Relaxed surfaces of CRe5N2Tc2 (P-6m2)

Miller indices refer to the conventional cell with roughly a = 2.8 Å, c = 16.8 Å. A slab's termination, or an adsorbate's site, needn't be the most stable one. Unless it was free, the lattice is the bulk crystal's, which may come from another functional.

A (0001) slab with CN2Re4 beyond the crystal's formula (C2N4Re9Tc2), relaxed in r2SCAN:
17
Lattice="2.8299 0 0 -1.415 2.4508 0 0 0 41.1611" pbc="T T F"
N 1.415 0.817 7.423
Re 0 1.634 8.547
Re 1.415 0.817 10.752
C 0 1.634 12.132
Re 1.415 0.817 13.556
Re 0 1.634 15.658
N 1.415 0.817 17.034
Tc 0 1.634 18.447
Re 1.415 0.817 20.581
Tc 0 1.634 22.714
N 1.415 0.817 24.127
Re 0 1.634 25.503
Re 1.415 0.817 27.605
C 0 1.634 29.029
Re 1.415 0.817 30.409
Re 0 1.634 32.614
N 1.415 0.817 33.739

A (0001) slab with N2ReTc2 beyond the crystal's formula (CN4Re6Tc4), relaxed in r2SCAN:
15
Lattice="2.8299 0 0 -1.415 2.4508 0 0 0 38.4364" pbc="T T F"
N 1.415 0.817 7.541
Tc 0 1.634 8.567
Re 1.415 0.817 10.819
Tc 0 1.634 12.933
N 1.415 0.817 14.321
Re 0 1.634 15.72
Re 1.415 0.817 17.825
C 0 1.634 19.218
Re 1.415 0.817 20.612
Re 0 1.634 22.716
N 1.415 0.817 24.116
Tc 0 1.634 25.503
Re 1.415 0.817 27.617
Tc 0 1.634 29.87
N 1.415 0.817 30.895

A (0001) slab with C2N2Re8 beyond the crystal's formula (C4N6Re18Tc4), relaxed in r2SCAN:
32
Lattice="2.8299 0 0 0 4.9016 0 0 0 41.1611" pbc="T T F"
N 1.415 0.713 7.544
Re 0 1.656 8.576
Re 1.415 4.055 8.66
Re 1.415 0.812 10.736
Re 0 3.278 10.772
C 0 1.639 12.123
C 1.415 4.095 12.157
Re 1.415 0.822 13.539
Re 0 3.271 13.56
Re 0 1.636 15.654
Re 1.415 4.093 15.653
N 1.415 0.824 17.038
N 0 3.273 17.048
Tc 0 1.641 18.443
Tc 1.415 4.092 18.442
Re 1.415 0.827 20.581
Re 0 3.273 20.581
Tc 0 1.641 22.718
Tc 1.415 4.092 22.719
N 1.415 0.824 24.123
N 0 3.273 24.114
Re 0 1.636 25.507
Re 1.415 4.093 25.508
Re 1.415 0.822 27.623
Re 0 3.271 27.601
C 0 1.639 29.038
C 1.415 4.095 29.004
Re 1.415 0.812 30.425
Re 0 3.278 30.389
Re 1.415 4.055 32.501
Re 0 1.656 32.585
N 1.415 0.713 33.617
